Relaxed point defects in Cs3BP2 (C2/c)

Each is one defect in a periodic cell, named by the atoms that it adds and removes. Nearby atoms may have rearranged, and its site needn't be the most stable one. Unless it was free, the lattice is the bulk crystal's, which may come from another functional.

One B vacancy (B9Cs30P20, net moment 1 μB), relaxed in r2SCAN+rVV10:
59
Lattice="-8.1989 -4.7907 9.2508 11.5171 -4.7907 -18.4973 -1.7557 -14.3722 18.489" pbc="T T T"
Cs 5.263 -5.251 -9.393
Cs 6.139 -9.103 -9.07
Cs 2.454 -8.05 -6.931
P 5.845 -6.824 -6.023
Cs 3.727 -4.255 -4.767
Cs 9.337 -14.885 -4.455
Cs 4.449 -10.072 -4.476
P 7.171 -12.318 -3.308
P 2.266 -7.547 -3.214
Cs 5.723 -15.922 -2.311
B 5.687 -12.34 -2.345
Cs 0.811 -11.117 -2.295
B 0.768 -7.553 -2.269
P 9.078 -17.132 -1.389
P 4.199 -12.324 -1.386
P -0.737 -7.511 -1.335
Cs 2.043 -14.861 -0.154
Cs 2.017 -5.294 -0.137
Cs 2.847 -9.113 0.164
P 5.552 -16.4 1.387
P 0.67 -11.641 1.383
B 4.052 -16.391 2.328
Cs 4.124 -12.838 2.27
B -0.841 -11.603 2.304
B -0.844 -2.058 2.299
Cs -0.889 -8.066 2.363
P 2.55 -16.423 3.264
P -2.32 -2.037 3.277
Cs 0.375 -13.876 4.439
Cs 5.244 -18.678 4.474
Cs 1.245 -10.063 4.778
Cs -3.723 -5.27 4.83
P 3.888 -21.882 6.002
P -0.975 -7.558 6.012
B 2.383 -21.928 6.932
Cs 2.328 -15.911 6.932
B 2.465 -12.353 6.898
Cs -2.482 -11.121 6.929
B -2.471 -7.572 6.959
P 0.966 -12.33 7.841
P -3.964 -7.553 7.91
Cs -1.234 -14.837 9.03
Cs -0.539 -18.612 9.387
Cs -0.444 -9.106 9.412
P -2.64 -11.629 10.602
P -7.567 -6.904 10.576
P 1.633 -16.325 10.94
Cs -4.138 -8.076 11.546
Cs 0.748 -12.77 11.551
B -4.126 -11.648 11.566
P -0.159 -16.313 12.157
P -5.61 -11.706 12.528
Cs -2.687 -13.994 13.54
Cs -7.807 -9.127 13.699
Cs -2.086 -19.642 14.032
P -4.23 -17.123 15.215
Cs -0.866 -15.933 16.167
Cs -4.543 -14.888 18.302
Cs -4.022 -18.785 18.813
